Relaxed structures: Cmcm CaSO4(100) on P42/mnm SnO2(110)

1 cell of CaSO4(100) on 2 of SnO2(110), with [010] along [001]; the film is strained by +3.7% and −3.6% in the plane and −0.2% along its normal. The learned potential PET-MAD placed the film on the substrate, for up to three pairs of terminations. DFT then relaxed up to 6 Å on each side of the interface, with the rest of the substrate held and the rest of the film rigid, and the same atoms of each slab alone.

The interface (12 Ca, 96 O, 12 S and 24 Sn atoms), relaxed in r2SCAN+rVV10:
144
Lattice="6.4097 0 0 0 6.7203 0 0 0 53.76" pbc="T T F"
O 3.204 0 6.653
O 6.409 0 6.653
O 1.602 2.111 7.826
O 4.807 2.111 7.826
O 1.602 4.6 7.824
O 4.806 4.6 7.824
Sn 1.602 6.716 7.818
Sn 4.807 6.716 7.818
Sn 3.204 3.356 8.089
Sn 6.409 3.356 8.089
O 0.001 6.716 9.266
O 3.206 6.716 9.266
O -0.001 3.359 10.082
O 3.204 3.359 10.082
Sn 0 6.718 11.312
Sn 3.205 6.718 11.312
O 1.603 1.313 11.359
O 4.807 1.313 11.359
Sn 1.602 3.358 11.402
Sn 4.807 3.358 11.402
O 1.602 5.403 11.36
O 4.807 5.403 11.36
O 0 3.36 12.658
O 3.205 3.36 12.658
O 0 0 13.406
O 3.205 0 13.406
Sn 1.602 0 14.712
Sn 4.807 0 14.712
O 1.602 2.054 14.712
O 4.807 2.054 14.712
Sn 0 3.36 14.712
Sn 3.205 3.36 14.712
O 1.602 4.666 14.712
O 4.807 4.666 14.712
O 0 0 16.018
O 3.205 0 16.018
O 0 3.36 16.766
O 3.205 3.36 16.766
Sn 0 0 18.072
Sn 3.205 0 18.072
O 1.602 1.306 18.072
O 4.807 1.306 18.072
Sn 1.602 3.36 18.072
Sn 4.807 3.36 18.072
O 1.602 5.414 18.072
O 4.807 5.414 18.072
O 0 3.36 19.379
O 3.205 3.36 19.379
O 0 0 20.127
O 3.205 0 20.127
O 1.611 2.042 21.442
O 4.794 2.04 21.425
Sn 3.206 3.366 21.444
Sn 6.404 3.354 21.438
O 1.598 4.67 21.416
O 4.807 4.67 21.394
Sn 1.589 6.716 21.417
Sn 4.819 6.715 21.404
O 3.215 6.649 22.694
O 6.395 0.011 22.782
O 6.378 3.372 23.448
O 3.213 3.411 23.497
Sn 3.2 6.59 24.667
O 1.701 1.231 24.811
Sn 1.576 3.324 24.826
Sn 0.009 0.083 24.867
Sn 4.785 3.327 24.899
O 1.554 5.426 24.931
O 4.7 1.215 24.951
O 4.847 5.434 25.034
O 6.404 3.021 25.965
O 3.15 3.452 26.101
O 0.16 0.307 27.113
O 2.363 6.237 27.915
O 0.418 4.326 28.042
S 1.233 0.459 28.163
O 1.845 1.781 28.179
O 4.917 2.738 28.313
Ca 2.667 3.891 28.305
Ca 4.53 0.533 28.724
S 5.693 3.909 28.834
O 4.68 5.016 28.846
O 0.521 0.207 29.441
O 6.161 3.57 30.174
O 3.309 0.303 30.823
O 3.093 3.6 30.826
Ca 0.974 0.275 31.91
O 5.145 1.429 31.922
O 5.123 5.83 31.929
S 4.219 0.275 31.996
S 2.287 3.627 32.056
O 1.413 4.814 32.116
O 1.397 2.455 32.162
Ca 5.452 3.634 32.241
O 3.408 0.278 33.225
O 3.221 3.644 33.225
O 0.202 0.281 34.312
O 0.015 3.641 34.312
S 1.069 0.28 35.501
Ca 4.22 0.28 35.501
O 1.963 1.457 35.502
O 4.665 2.463 35.504
Ca 2.406 3.641 35.501
S 5.559 3.64 35.501
O 4.662 4.816 35.5
O 1.965 5.825 35.501
O 0.203 0.278 36.691
O 0.016 3.644 36.69
O 3.407 0.281 37.778
O 3.22 3.641 37.777
Ca 1.016 0.28 38.967
S 4.273 0.28 38.967
O 5.167 1.457 38.967
O 1.46 2.463 38.969
S 2.354 3.64 38.967
Ca 5.611 3.641 38.966
O 1.457 4.816 38.965
O 5.17 5.825 38.966
O 3.408 0.278 40.156
O 3.221 3.644 40.155
O 0.202 0.281 41.243
O 0.015 3.641 41.242
S 1.064 0.281 42.435
Ca 4.215 0.281 42.446
O 1.967 1.45 42.446
O 4.66 2.472 42.447
Ca 2.407 3.642 42.443
S 5.562 3.641 42.435
O 4.657 4.808 42.442
O 1.969 5.834 42.442
O 0.193 0.278 43.627
O 0.025 3.645 43.626
O 3.563 0.28 44.702
O 3.068 3.644 44.696
Ca 1.109 0.28 45.822
Ca 5.511 3.643 45.821
S 4.283 0.282 46.006
S 2.346 3.642 45.999
O 5.219 1.441 46.081
O 1.413 2.481 46.075
O 1.407 4.797 46.075
O 5.222 5.846 46.083
O 3.349 3.644 47.05
O 3.281 0.281 47.057

The strained slab of Cmcm CaSO4(100) alone (12 Ca, 48 O and 12 S atoms), relaxed in r2SCAN+rVV10:
72
Lattice="6.4097 0 0 0 6.7203 0 0 0 33.6" pbc="T T F"
O 0.075 0.28 6.984
O 0.128 3.642 6.985
S 1.071 0.281 8.04
O 2.008 1.439 7.967
O 4.605 2.482 7.969
S 5.54 3.641 8.041
O 4.604 4.799 7.969
O 2.008 5.843 7.969
Ca 4.312 0.281 8.205
Ca 2.3 3.641 8.205
O 0.344 0.282 9.341
O 6.268 3.642 9.342
O 3.397 0.281 10.406
O 3.214 3.642 10.406
Ca 1.013 0.281 11.591
S 4.267 0.281 11.601
O 5.17 1.449 11.595
O 1.44 2.474 11.595
S 2.344 3.642 11.6
Ca 5.597 3.642 11.592
O 1.438 4.809 11.594
O 5.173 5.834 11.592
O 3.399 0.278 12.791
O 3.212 3.644 12.791
O 0.193 0.281 13.879
O 0.006 3.641 13.878
S 1.06 0.28 15.068
Ca 4.212 0.28 15.068
O 1.954 1.457 15.068
O 4.657 2.463 15.07
Ca 2.397 3.641 15.067
S 5.55 3.64 15.068
O 4.653 4.816 15.066
O 1.956 5.825 15.067
O 0.194 0.278 16.257
O 0.007 3.644 16.256
O 3.398 0.281 17.344
O 3.211 3.641 17.343
Ca 1.007 0.28 18.533
S 4.265 0.28 18.533
O 5.159 1.457 18.533
O 1.452 2.463 18.535
S 2.345 3.64 18.533
Ca 5.602 3.641 18.532
O 1.448 4.816 18.531
O 5.161 5.825 18.532
O 3.399 0.278 19.722
O 3.212 3.644 19.721
O 0.193 0.281 20.809
O 0.006 3.641 20.808
S 1.056 0.281 22.002
Ca 4.207 0.281 22.012
O 1.958 1.45 22.012
O 4.652 2.472 22.013
Ca 2.398 3.642 22.009
S 5.554 3.641 22.001
O 4.649 4.808 22.008
O 1.961 5.834 22.008
O 0.184 0.278 23.193
O 0.016 3.645 23.192
O 3.555 0.28 24.268
O 3.06 3.644 24.262
Ca 1.101 0.28 25.389
Ca 5.503 3.643 25.387
S 4.274 0.282 25.572
O 5.21 1.441 25.647
O 1.405 2.481 25.641
S 2.338 3.642 25.565
O 1.399 4.797 25.642
O 5.213 5.846 25.65
O 3.273 0.281 26.623
O 3.341 3.644 26.616
